Relaxed surfaces of SmNi2Ge2 (I4/mmm)

Miller indices refer to the conventional cell with roughly a = 4.1 Å, c = 9.8 Å. A slab's termination, or an adsorbate's site, needn't be the most stable one. Unless it was free, the lattice is the bulk crystal's, which may come from another functional.

A (103) slab (12 Ge, 12 Ni and 6 Sm atoms), relaxed in r2SCAN:
30
Lattice="4.0852 0 0 -2.0426 7.8378 0 0 0 29.469" pbc="T T F"
Ge 0 6.924 8.124
Ni 2.043 1.379 8.172
Ge 0 2.37 8.417
Sm 2.043 4.704 8.503
Ni 2.043 7.818 8.922
Ni 0 6.125 10.348
Ge 0 3.801 10.642
Sm 2.043 1.463 10.926
Ge 2.043 6.912 11.147
Ni 2.043 4.58 11.538
Ni 0 2.964 12.848
Ge 0 0.648 13.191
Sm 0 6.083 13.456
Ge 2.043 3.708 13.73
Ni 2.043 1.385 14.099
Ni 2.043 7.609 15.37
Ge 2.043 5.285 15.739
Sm 0 2.91 16.013
Ge 2.043 0.508 16.278
Ni 0 6.03 16.621
Ni 2.043 4.413 17.931
Ge 2.043 2.081 18.322
Sm 2.043 7.53 18.542
Ge 0 5.192 18.827
Ni 0 2.868 19.121
Ni 2.043 1.175 20.547
Sm 2.043 4.29 20.966
Ge 0 6.623 21.051
Ge 0 2.069 21.345
Ni 2.043 7.615 21.297

A (001) slab (6 Ge, 6 Ni and 3 Sm atoms), relaxed in r2SCAN with the first 5 atoms held:
15
Lattice="4.0852 0 0 0 4.0852 0 0 0 28.8358" pbc="T T F"
Ge 2.043 2.043 12.617
Ni 2.043 0 13.776
Ni 0 2.043 13.776
Ge 0 0 14.935
Sm 2.043 2.043 16.219
Ge 0 0 7.84
Ni 2.043 0 8.904
Ni 0 2.043 8.904
Ge 2.043 2.043 10.04
Sm 0 0 11.39
Ge 0 0 17.462
Ni 2.043 0 18.663
Ni 0 2.043 18.663
Ge 2.043 2.043 19.909
Sm 0 0 20.734

A (105) slab (24 Ge, 24 Ni and 12 Sm atoms), relaxed in r2SCAN:
60
Lattice="4.0852 0 0 0 22.6439 0 0 0 26.0395" pbc="T T F"
Sm 0 0.177 8.056
Ge 2.043 2.326 8.124
Ge 0 13.594 8.208
Ni 0 15.821 8.548
Ni 2.043 4.583 8.556
Ni 0 3.095 8.978
Ge 0 5.508 8.951
Ge 2.043 16.706 9.02
Ni 2.043 14.292 9.08
Sm 0 18.939 9.624
Ge 2.043 21.183 9.554
Sm 2.043 7.677 9.663
Ge 0 9.951 9.819
Ni 2.043 0.825 10.051
Ni 0 12.27 10.053
Ni 2.043 10.57 10.798
Ni 0 21.812 10.763
Ge 0 1.583 10.918
Ge 2.043 12.896 10.986
Sm 2.043 3.938 11.221
Sm 0 15.317 11.339
Ge 0 6.295 11.493
Ge 2.043 17.636 11.517
Ni 2.043 20.028 11.643
Ni 0 8.611 11.79
Ni 0 18.189 12.548
Ni 2.043 6.843 12.57
Ge 2.043 9.203 12.741
Ge 0 20.519 12.743
Sm 2.043 0.242 12.952
Sm 0 11.613 13.087
Ge 0 2.653 13.298
Ge 2.043 13.98 13.297
Ni 0 5.012 13.47
Ni 2.043 16.31 13.491
Ni 2.043 3.245 14.25
Ni 0 14.472 14.396
Ge 2.043 5.561 14.547
Ge 0 16.863 14.523
Sm 2.043 19.182 14.701
Sm 0 7.917 14.818
Ge 2.043 10.272 15.121
Ge 0 21.603 15.054
Ni 0 1.285 15.241
Ni 2.043 12.687 15.277
Ni 0 11.03 15.988
Ni 2.043 22.229 15.986
Ge 2.043 1.904 16.22
Sm 0 4.178 16.376
Sm 2.043 15.56 16.415
Ge 0 13.316 16.485
Ge 0 17.793 17.02
Ni 0 20.207 16.959
Ge 2.043 6.347 17.089
Ni 2.043 8.761 17.062
Ni 0 7.272 17.483
Ni 2.043 18.678 17.491
Ge 2.043 20.905 17.832
Ge 0 9.53 17.915
Sm 2.043 11.679 17.984

A (116) slab (16 Ge, 16 Ni and 8 Sm atoms), relaxed in r2SCAN:
40
Lattice="5.7773 0 0 0 9.9489 0 0 0 25.9922" pbc="T T F"
Ge 0 2.942 7.91
Ge 0 6.774 8.138
Sm 0 9.851 8.223
Ni 1.249 4.81 8.309
Ni 4.528 4.81 8.309
Ge 2.889 0.337 8.967
Ni 1.573 2.24 9.479
Ni 4.204 2.24 9.479
Sm 2.889 7.304 9.497
Ge 2.889 4.167 9.772
Ge 0 7.919 10.524
Ni 1.46 9.793 10.814
Ni 4.317 9.793 10.814
Sm 0 4.812 10.912
Ge 0 1.657 11.142
Ge 2.889 5.443 12.006
Sm 2.889 2.28 12.33
Ni 1.443 7.285 12.269
Ni 4.335 7.285 12.269
Ge 2.889 9.104 12.581
Ge 0 2.897 13.411
Ni 1.446 4.717 13.724
Ni 4.331 4.717 13.724
Sm 0 9.722 13.662
Ge 0 6.559 13.986
Ge 2.889 0.395 14.851
Sm 2.889 7.189 15.08
Ni 1.428 2.208 15.178
Ni 4.349 2.208 15.178
Ge 2.889 4.083 15.468
Ge 0 7.834 16.22
Sm 0 4.698 16.496
Ni 1.316 9.762 16.513
Ni 4.462 9.762 16.513
Ge 0 1.716 17.026
Ni 1.64 7.192 17.684
Ni 4.138 7.192 17.684
Sm 2.889 2.151 17.769
Ge 2.889 5.228 17.854
Ge 2.889 9.06 18.082
